Relaxed structures from a DFT study of TiBr2 adsorbed on Si-terminated C54-TiSi2(111)

They can include metastable forms and reference structures, such as a clean host or a free molecule. Learned potentials proposed many of the starting structures, and made any amorphous part.

A slab (Br2Si48Ti25), relaxed in rev-vdW-DF2 with the first 30 atoms held:
75
Lattice="11.8869 0 0 -3.2621 11.4608 0 0 0 22.5" pbc="T T F"
Si 0.07 2.651 6
Si 6.014 2.651 6
Si 2.945 6.471 6
Si 8.889 6.471 6
Si -0.123 10.292 6
Si 5.82 10.292 6
Si 3.042 1.896 6.934
Si 8.986 1.896 6.934
Si -0.026 5.716 6.934
Si 5.917 5.716 6.934
Si 2.849 9.536 6.934
Si 8.792 9.536 6.934
Ti 5.072 0.384 7.256
Ti 11.016 0.384 7.256
Ti 2.004 4.204 7.256
Ti 7.947 4.204 7.256
Ti -1.065 8.024 7.256
Ti 4.879 8.024 7.256
Ti -0.968 3.448 8.19
Ti 4.975 3.448 8.19
Ti 1.907 7.269 8.19
Ti 7.85 7.269 8.19
Ti -1.162 11.089 8.19
Ti 4.782 11.089 8.19
Si 1.062 1.936 8.512
Si 7.005 1.936 8.512
Si 3.937 5.757 8.512
Si 9.88 5.757 8.512
Si 0.868 9.577 8.512
Si 6.812 9.577 8.512
Si 9.965 1.215 9.444
Si 3.972 1.226 9.451
Si 0.917 5.029 9.456
Si 6.881 5.028 9.466
Si 3.783 8.845 9.455
Si -2.141 8.853 9.461
Si 8.864 3.435 9.74
Si 2.921 3.469 9.736
Si -0.154 7.268 9.732
Si 5.794 7.27 9.739
Si 2.685 11.098 9.723
Si 8.687 11.096 9.746
Si -0.052 2.684 10.522
Si 5.867 2.687 10.525
Si 8.767 6.524 10.544
Si 5.722 10.318 10.548
Si -0.241 10.354 10.516
Si 2.812 6.51 10.551
Ti 7.92 1.15 10.997
Ti -1.085 4.989 11.135
Ti 1.798 8.83 11.137
Ti 1.993 1.184 11.153
Ti 4.877 5.01 11.164
Ti 7.748 8.832 11.164
Ti 10.857 0.465 11.883
Ti 1.838 4.272 11.887
Ti 7.835 4.289 11.9
Ti -1.215 8.095 11.896
Ti 4.744 8.075 11.907
Ti 4.986 0.47 12.026
Si 3.694 10.385 12.135
Si 3.779 2.755 12.304
Si 0.734 6.575 12.259
Si 6.698 6.573 12.274
Si -2.358 10.398 12.29
Si 9.671 2.712 12.362
Si 0.153 2.636 12.873
Si 6.066 2.802 12.899
Si 3.067 6.449 12.915
Si 9.03 6.438 12.91
Si -0.028 10.255 12.854
Si 5.944 10.296 12.975
Ti 7.912 1.125 13.758
Br 5.772 0.142 14.769
Br 9.089 1.651 15.776

A slab (Br2Si48Ti25), relaxed in rev-vdW-DF2 with the first 30 atoms held:
75
Lattice="11.8869 0 0 -3.2621 11.4608 0 0 0 22.5" pbc="T T F"
Si 0.07 2.651 6
Si 6.014 2.651 6
Si 2.945 6.471 6
Si 8.889 6.471 6
Si -0.123 10.292 6
Si 5.82 10.292 6
Si 3.042 1.896 6.934
Si 8.986 1.896 6.934
Si -0.026 5.716 6.934
Si 5.917 5.716 6.934
Si 2.849 9.536 6.934
Si 8.792 9.536 6.934
Ti 5.072 0.384 7.256
Ti 11.016 0.384 7.256
Ti 2.004 4.204 7.256
Ti 7.947 4.204 7.256
Ti -1.065 8.024 7.256
Ti 4.879 8.024 7.256
Ti -0.968 3.448 8.19
Ti 4.975 3.448 8.19
Ti 1.907 7.269 8.19
Ti 7.85 7.269 8.19
Ti -1.162 11.089 8.19
Ti 4.782 11.089 8.19
Si 1.062 1.936 8.512
Si 7.005 1.936 8.512
Si 3.937 5.757 8.512
Si 9.88 5.757 8.512
Si 0.868 9.577 8.512
Si 6.812 9.577 8.512
Si 4.007 1.211 9.461
Si 9.94 1.207 9.458
Si 0.923 5.022 9.454
Si 6.868 5.035 9.463
Si -2.148 8.844 9.457
Si 3.823 8.858 9.463
Si 2.919 3.451 9.724
Si 8.862 3.452 9.735
Si -0.162 7.264 9.724
Si 2.722 11.083 9.748
Si 8.669 11.094 9.721
Si 5.805 7.279 9.762
Si -0.06 2.701 10.549
Si 5.891 2.705 10.546
Si 2.818 6.515 10.507
Si -0.261 10.341 10.549
Si 5.688 10.328 10.506
Si 8.77 6.522 10.55
Ti 1.769 8.799 11.01
Ti 1.991 1.19 11.126
Ti 7.931 1.177 11.135
Ti -1.068 5.016 11.144
Ti 4.864 5.019 11.164
Ti 7.745 8.834 11.153
Ti 4.931 0.443 11.925
Ti 10.906 0.464 11.878
Ti 1.848 4.239 11.894
Ti 7.813 4.27 11.902
Ti -1.192 8.088 11.895
Ti 4.736 8.103 11.994
Si 3.821 2.742 12.245
Si 9.76 2.751 12.254
Si 0.796 6.595 12.27
Si 6.7 6.562 12.271
Si -2.302 10.385 12.271
Si 3.575 10.404 12.358
Si 5.947 10.331 12.839
Si 0.204 2.609 12.922
Si 6.149 2.623 12.91
Si 3.099 6.305 12.869
Si 9.036 6.432 12.913
Si 0.026 10.243 12.924
Ti 2.142 8.651 13.767
Br 4.417 8.298 14.887
Br 0.71 8.377 15.692

A slab (Br2Si48Ti25), relaxed in rev-vdW-DF2 with the first 30 atoms held:
75
Lattice="11.8869 0 0 -3.2621 11.4608 0 0 0 22.5" pbc="T T F"
Si 0.07 2.651 6
Si 6.014 2.651 6
Si 2.945 6.471 6
Si 8.889 6.471 6
Si -0.123 10.292 6
Si 5.82 10.292 6
Si 3.042 1.896 6.934
Si 8.986 1.896 6.934
Si -0.026 5.716 6.934
Si 5.917 5.716 6.934
Si 2.849 9.536 6.934
Si 8.792 9.536 6.934
Ti 5.072 0.384 7.256
Ti 11.016 0.384 7.256
Ti 2.004 4.204 7.256
Ti 7.947 4.204 7.256
Ti -1.065 8.024 7.256
Ti 4.879 8.024 7.256
Ti -0.968 3.448 8.19
Ti 4.975 3.448 8.19
Ti 1.907 7.269 8.19
Ti 7.85 7.269 8.19
Ti -1.162 11.089 8.19
Ti 4.782 11.089 8.19
Si 1.062 1.936 8.512
Si 7.005 1.936 8.512
Si 3.937 5.757 8.512
Si 9.88 5.757 8.512
Si 0.868 9.577 8.512
Si 6.812 9.577 8.512
Si -2.116 8.855 9.444
Si 3.986 1.208 9.456
Si 9.949 1.208 9.466
Si 0.928 5.032 9.461
Si 6.852 5.025 9.455
Si 3.777 8.866 9.45
Si 2.915 3.448 9.732
Si 8.862 3.45 9.738
Si -0.131 7.275 9.746
Si 5.753 7.278 9.723
Si 2.727 11.109 9.736
Si 8.67 11.076 9.739
Si -0.052 2.703 10.544
Si 2.827 6.533 10.515
Si 8.79 6.498 10.549
Si -0.246 10.325 10.522
Si 5.673 10.327 10.526
Si 5.881 2.689 10.551
Ti 7.726 8.79 10.995
Ti 1.983 1.169 11.135
Ti 4.866 5.009 11.137
Ti 7.945 1.19 11.164
Ti -1.07 5.011 11.164
Ti 1.798 8.824 11.152
Ti 4.907 0.451 11.886
Ti 10.903 0.469 11.9
Ti 1.854 4.274 11.896
Ti 7.812 4.254 11.906
Ti -1.224 8.104 11.883
Ti 4.793 8.109 12.026
Si 6.764 6.564 12.135
Si 3.802 2.754 12.258
Si 9.767 2.753 12.273
Si 0.712 6.577 12.289
Si 3.586 10.394 12.304
Si -2.41 10.352 12.361
Si 0.212 2.617 12.91
Si 6.135 2.629 12.914
Si 3.04 6.433 12.853
Si -0.041 10.276 12.873
Si 5.874 10.441 12.9
Si 9.013 6.475 12.977
Ti 7.723 8.766 13.758
Br 5.579 7.779 14.765
Br 8.892 9.293 15.78

A slab (Br2Si48Ti25), relaxed in rev-vdW-DF2 with the first 30 atoms held:
75
Lattice="11.8869 0 0 -3.2621 11.4608 0 0 0 22.5" pbc="T T F"
Si 0.07 2.651 6
Si 6.014 2.651 6
Si 2.945 6.471 6
Si 8.889 6.471 6
Si -0.123 10.292 6
Si 5.82 10.292 6
Si 3.042 1.896 6.934
Si 8.986 1.896 6.934
Si -0.026 5.716 6.934
Si 5.917 5.716 6.934
Si 2.849 9.536 6.934
Si 8.792 9.536 6.934
Ti 5.072 0.384 7.256
Ti 11.016 0.384 7.256
Ti 2.004 4.204 7.256
Ti 7.947 4.204 7.256
Ti -1.065 8.024 7.256
Ti 4.879 8.024 7.256
Ti -0.968 3.448 8.19
Ti 4.975 3.448 8.19
Ti 1.907 7.269 8.19
Ti 7.85 7.269 8.19
Ti -1.162 11.089 8.19
Ti 4.782 11.089 8.19
Si 1.062 1.936 8.512
Si 7.005 1.936 8.512
Si 3.937 5.757 8.512
Si 9.88 5.757 8.512
Si 0.868 9.577 8.512
Si 6.812 9.577 8.512
Si 3.995 1.215 9.454
Si 9.92 1.235 9.451
Si 0.924 5.027 9.462
Si 6.861 5.021 9.455
Si 3.801 8.846 9.456
Si -2.118 8.866 9.453
Si 2.924 3.459 9.732
Si 8.866 3.471 9.745
Si -0.14 7.27 9.745
Si 5.785 7.257 9.723
Si 2.729 11.097 9.732
Si 8.629 11.114 9.712
Si -0.05 2.702 10.535
Si 5.895 2.696 10.549
Si 2.823 6.508 10.545
Si 5.684 10.344 10.518
Si -0.204 10.352 10.531
Si 8.767 6.506 10.552
Ti 7.721 8.813 11.004
Ti 1.995 1.186 11.141
Ti 4.878 5.013 11.139
Ti 1.798 8.809 11.117
Ti 7.947 1.179 11.176
Ti -1.078 5.013 11.168
Ti 4.916 0.455 11.888
Ti 1.878 4.282 11.892
Ti 7.808 4.272 11.911
Ti -1.194 8.082 11.905
Ti 4.741 8.084 11.894
Ti 10.908 0.402 12.012
Si -2.275 10.325 12.128
Si 9.761 2.746 12.277
Si 3.808 2.759 12.271
Si 0.755 6.563 12.283
Si 6.731 6.611 12.267
Si 3.553 10.36 12.282
Si 6.135 2.635 12.916
Si 0.198 2.658 12.883
Si 3.094 6.435 12.91
Si 0.058 10.212 12.897
Si 5.84 10.253 12.886
Si 9.032 6.457 12.963
Ti 7.789 8.799 13.758
Br 8.559 11.078 14.701
Br 7.071 7.81 15.816
